Relaxed surfaces of CsTe4Ni20W4Cu4 (P4/mmm)

Miller indices refer to the conventional cell with roughly a = 5.1 Å, c = 19.2 Å. A slab's termination, or an adsorbate's site, needn't be the most stable one. Unless it was free, the lattice is the bulk crystal's, which may come from another functional.

A (100) slab (4 Cs, 16 Cu, 80 Ni, 16 Te and 16 W atoms), relaxed in r2SCAN+rVV10 with the first 33 atoms held:
132
Lattice="5.1211 0 0 0 19.4562 0 0 0 35.5848" pbc="T T F"
Cu 0 0 15.872
Cu 2.561 0 15.872
Ni 0 3.423 15.872
W 2.561 3.422 15.872
Te 0 6.929 15.872
Te 0 12.527 15.872
Ni 0 16.033 15.872
W 2.561 16.034 15.872
Ni 1.281 1.711 17.151
Ni 3.84 1.711 17.151
Ni 1.28 5.17 17.153
Ni 3.841 5.17 17.153
Ni 1.28 14.286 17.153
Ni 3.841 14.286 17.153
Ni 1.281 17.745 17.151
Ni 3.84 17.745 17.151
Cu 0 0 18.432
Cu 2.561 0 18.432
W 0 3.414 18.432
Ni 2.561 3.423 18.432
Te 2.561 6.929 18.432
Cs 0 9.728 18.432
Te 2.561 12.527 18.432
W 0 16.042 18.432
Ni 2.561 16.033 18.432
Ni 1.281 1.711 19.713
Ni 3.84 1.711 19.713
Ni 1.28 5.17 19.712
Ni 3.841 5.17 19.712
Ni 1.28 14.286 19.712
Ni 3.841 14.286 19.712
Ni 1.281 17.745 19.713
Ni 3.84 17.745 19.713
Te 2.561 5.067 6.999
Te 2.561 14.389 6.999
Cs 0 9.728 7.9
Cu 0 0 8.097
Cu 2.561 0 8.224
Ni 2.561 3.002 8.24
Ni 2.561 16.454 8.24
W 0 3.052 8.289
W 0 16.404 8.289
Ni 1.277 4.903 9.244
Ni 3.844 4.903 9.244
Ni 1.277 14.554 9.244
Ni 3.844 14.554 9.244
Ni 1.243 1.499 9.572
Ni 3.878 1.499 9.572
Ni 1.243 17.957 9.572
Ni 3.878 17.957 9.572
Te 0 6.816 10.275
Te 0 12.64 10.275
W 2.561 3.32 10.692
Ni 0 3.359 10.716
Ni 0 16.097 10.716
W 2.561 16.136 10.692
Cu 0 0 10.982
Cu 2.561 0 10.951
Ni 1.27 5.155 11.858
Ni 3.851 5.155 11.858
Ni 1.27 14.302 11.858
Ni 3.851 14.302 11.858
Ni 1.285 1.737 12.124
Ni 3.836 1.737 12.124
Ni 1.285 17.72 12.124
Ni 3.836 17.72 12.124
Cs 0 9.728 13.06
Te 2.561 6.865 13.175
Te 2.561 12.591 13.175
W 0 3.483 13.29
Ni 2.561 3.51 13.298
Ni 2.561 15.946 13.298
W 0 15.973 13.29
Cu 0 0 13.403
Cu 2.561 0 13.397
Ni 1.279 1.752 14.604
Ni 3.842 1.752 14.604
Ni 1.277 5.204 14.564
Ni 3.844 5.204 14.564
Ni 1.277 14.252 14.564
Ni 3.844 14.252 14.564
Ni 1.279 17.704 14.604
Ni 3.842 17.704 14.604
Cu 0 0 20.902
Cu 2.561 0 20.907
Ni 0 3.49 20.995
W 2.561 3.472 21.024
Ni 0 15.966 20.995
W 2.561 15.984 21.024
Te 0 6.821 21.188
Te 0 12.635 21.188
Ni 1.273 1.766 22.177
Ni 3.848 1.766 22.177
Ni 1.273 17.69 22.177
Ni 3.848 17.69 22.177
Ni 1.282 5.085 22.473
Ni 3.839 5.085 22.473
Ni 1.282 14.371 22.473
Ni 3.839 14.371 22.473
Cu 0 0 23.261
Cu 2.561 0 23.256
Ni 2.561 3.317 23.628
Ni 2.561 16.139 23.628
W 0 3.289 23.723
W 0 16.168 23.723
Te 2.561 6.522 24.146
Te 2.561 12.934 24.146
Cs 0 9.728 24.17
Ni 1.29 1.411 24.656
Ni 3.832 1.411 24.656
Ni 1.29 18.045 24.656
Ni 3.832 18.045 24.656
Ni 1.278 4.698 25.334
Ni 3.843 4.698 25.334
Ni 1.278 14.758 25.334
Ni 3.843 14.758 25.334
Cu 0 0 26.223
Ni 0 2.754 26.203
Ni 0 16.703 26.203
Cu 2.561 0 26.257
W 2.561 2.723 26.259
W 2.561 16.734 26.259
Te 0 5.83 27.279
Te 0 13.626 27.279
Ni 1.276 1.361 27.778
Ni 3.845 1.361 27.778
Ni 1.276 18.096 27.778
Ni 3.845 18.096 27.778
Ni 1.286 3.818 27.913
Ni 3.835 3.818 27.913
Ni 1.286 15.638 27.913
Ni 3.835 15.638 27.913

A (112) slab (4 Cs, 16 Cu, 80 Ni, 16 Te and 16 W atoms), relaxed in r2SCAN+rVV10 with the first 72 atoms held:
132
Lattice="7.2424 0 0 0 20.7604 0 0 0 32.4789" pbc="T T F"
Ni 1.811 13.131 12.807
Ni 5.432 13.131 12.807
Ni 1.81 18.574 12.901
Ni 5.433 18.574 12.901
Te 1.811 3.336 13.025
Te 5.432 3.336 13.025
Ni 0 14.736 13.403
Ni 3.621 14.735 13.405
W 0 20.177 13.498
W 3.621 20.17 13.495
Ni 1.81 10.862 13.894
Ni 5.433 10.862 13.894
Cu 1.811 16.339 14.001
Cu 5.432 16.339 14.001
Ni 1.812 1.056 14.108
Ni 5.431 1.056 14.108
W 0 12.508 14.507
W 3.621 12.501 14.504
Ni 0 17.943 14.597
Ni 3.621 17.942 14.599
Te 1.811 8.582 14.977
Te 5.432 8.582 14.977
Ni 1.812 14.104 15.101
Ni 5.431 14.104 15.101
Ni 1.811 19.547 15.195
Ni 5.432 19.547 15.195
Ni 0 10.23 15.59
Ni 3.621 10.23 15.592
Cs 3.621 5.327 15.698
Cu 0 15.707 15.698
Cu 3.621 15.707 15.698
Ni 0 0.424 15.806
Ni 3.621 0.425 15.804
Ni 1.811 11.868 16.201
Ni 5.432 11.868 16.201
Ni 1.812 17.311 16.295
Ni 5.431 17.311 16.295
Te 1.811 2.073 16.418
Te 5.432 2.073 16.418
Ni 0 13.472 16.799
Ni 3.621 13.472 16.797
W 0 18.907 16.889
W 3.621 18.914 16.891
Ni 1.812 9.598 17.288
Ni 5.431 9.598 17.288
Cu 1.811 15.076 17.395
Cu 5.432 15.076 17.395
Ni 1.81 20.553 17.502
Ni 5.433 20.553 17.502
W 0 11.237 17.898
W 3.621 11.244 17.9
Ni 0 16.679 17.993
Ni 3.621 16.68 17.991
Te 1.811 7.319 18.371
Te 5.432 7.319 18.371
Ni 1.81 12.84 18.495
Ni 5.433 12.84 18.495
Ni 1.811 18.284 18.589
Ni 5.432 18.284 18.589
Ni 0 8.967 18.985
Ni 3.621 8.967 18.984
Cs 0 4.064 19.091
Cu 0 14.444 19.091
Cu 3.621 14.444 19.091
Ni 0 19.922 19.198
Ni 3.621 19.921 19.199
Ni 1.811 10.605 19.594
Ni 5.432 10.605 19.594
Ni 1.81 16.048 19.688
Ni 5.433 16.048 19.688
Te 1.811 0.809 19.812
Te 5.432 0.809 19.812
Te 1.784 13.337 7.283
Te 5.458 13.337 7.283
Cs 3.621 9.885 7.963
Ni 3.621 12.994 8.845
Ni 0 12.844 8.888
Ni 1.789 14.516 9.497
Ni 5.453 14.516 9.497
Ni 0 16.083 10.121
Ni 3.621 16.072 10.106
Ni 1.828 12.253 10.451
Ni 5.415 12.253 10.451
Cu 1.812 17.618 10.691
Cu 5.43 17.618 10.691
W 0 13.889 11.063
W 3.621 13.902 11.066
Ni 0 19.181 11.325
Ni 3.621 19.181 11.323
Te 1.813 9.972 11.408
Te 5.429 9.972 11.408
Ni 1.808 15.404 11.742
Ni 5.434 15.404 11.742
Ni 1.811 0.012 11.92
Ni 5.431 0.012 11.92
Ni 0 11.564 12.121
Ni 3.621 11.562 12.138
Cs 0 6.635 12.203
Cu 0 16.98 12.337
Cu 3.621 16.977 12.332
Ni 0 1.693 12.522
Ni 3.621 1.695 12.527
Ni 0 12.215 20.176
Ni 3.621 12.217 20.178
W 0 17.631 20.288
W 3.621 17.629 20.287
Ni 1.812 8.501 20.705
Ni 5.431 8.501 20.705
Cu 1.81 13.793 20.707
Cu 5.433 13.793 20.707
Ni 1.809 19.246 20.983
Ni 5.433 19.246 20.983
W 0 10.058 21.279
W 3.621 10.058 21.277
Ni 0 15.345 21.335
Ni 3.621 15.344 21.334
Ni 1.811 11.648 21.778
Ni 5.432 11.648 21.778
Ni 1.811 16.911 21.93
Ni 5.432 16.911 21.93
Cu 0 13.027 22.66
Cu 3.621 13.027 22.662
Ni 0 18.375 22.707
Ni 3.621 18.377 22.705
Ni 1.811 14.626 22.901
Ni 5.432 14.626 22.901
Te 1.81 19.879 23.503
Te 5.432 19.879 23.503
W 0 16.036 23.617
W 3.621 16.037 23.616
Ni 1.811 17.476 24.285
Ni 5.431 17.476 24.285
